Relaxed point defects in BiMo2O10 (P21/m)

Each is one defect in a periodic cell, named by the atoms that it adds and removes. Nearby atoms may have rearranged, and its site needn't be the most stable one. Unless it was free, the lattice is the bulk crystal's, which may come from another functional.

One Mo vacancy (Bi6Mo11O60, net moment 8 μB), relaxed in r2SCAN+rVV10:
77
Lattice="-8.3002 0 5.5951 -17.1031 0 0.0487 -17.1031 -11.5025 0.0487" pbc="T T T"
O -10.976 -4.191 0.535
O -14.189 -1.485 0.451
O -11.142 -1.233 0.538
O -16.824 -4.687 0.64
O -8.382 -1.514 0.579
O -16.928 -1.351 0.584
O -5.564 -1.399 0.62
Bi -16.093 -8.911 0.68
O -19.794 -4.271 0.698
O -19.881 -1.241 0.734
Bi -27.508 -8.519 0.757
Bi -21.862 -8.507 0.797
O -8.25 -4.57 0.821
O -22.493 -4.538 0.819
O -13.544 -5.01 1.447
Mo -9.721 -1.07 1.542
Mo -9.721 -4.619 1.648
Mo -15.519 -1.284 1.561
Mo -4.206 -1.103 1.642
O -23.96 -9.116 1.826
O -18.197 -9.099 1.775
O -29.713 -8.231 1.794
Mo -21.104 -4.689 1.779
O -32.669 -10.791 1.933
O -26.534 -10.783 1.872
O -21.531 -10.752 1.97
O -27.22 -6.476 1.951
O -20.881 -6.51 2.019
O -28.899 -10.213 2.331
O -17.374 -7.084 2.299
O -23.299 -7.085 2.383
O -12.949 -5.405 2.419
O -15.612 -2.875 2.392
O -9.687 -2.834 2.447
O -21.291 -2.816 2.542
O -29.835 -9.278 2.609
O -24.193 -8.074 2.621
O -18.314 -8.008 2.557
O -12.456 -2.393 2.879
O -32.575 -8.585 3.054
O -27.044 -8.586 3.103
O -18.415 -3.49 3.084
O -21.391 -8.647 3.176
O -13.447 -1.467 3.315
O -7.005 -1.276 3.292
O -19.358 -4.394 3.395
O -15.614 -5.414 3.474
O -24.048 -2.459 3.581
O -10.162 -0.728 3.589
O -26.787 -4.975 3.736
O -18.628 -2.342 3.747
O -15.775 -0.765 3.734
O -21.051 -0.734 3.715
O -21.769 -5.038 3.775
Mo -32.717 -10.413 3.925
Mo -27.156 -10.371 3.906
Mo -21.34 -10.366 3.974
Mo -27.096 -6.835 3.972
Mo -21.538 -6.843 4.034
O -12.124 -3.151 4.042
Mo -32.91 -6.998 4.124
Bi -14.876 -2.694 4.47
O -25.673 -10.195 4.822
O -34.143 -9.989 4.771
O -28.569 -6.999 4.825
Bi -27.183 -2.776 4.799
O -22.767 -10.258 4.925
Bi -20.686 -2.712 4.862
O -31.371 -10.139 4.983
O -37.069 -10.039 5.017
O -28.388 -10.022 5.035
O -25.801 -7.248 5.035
O -20.083 -7.04 4.968
O -22.798 -7.275 5.13
O -31.494 -7.235 5.167
O -34.306 -7.124 5.168
O -24.172 -4.637 5.494
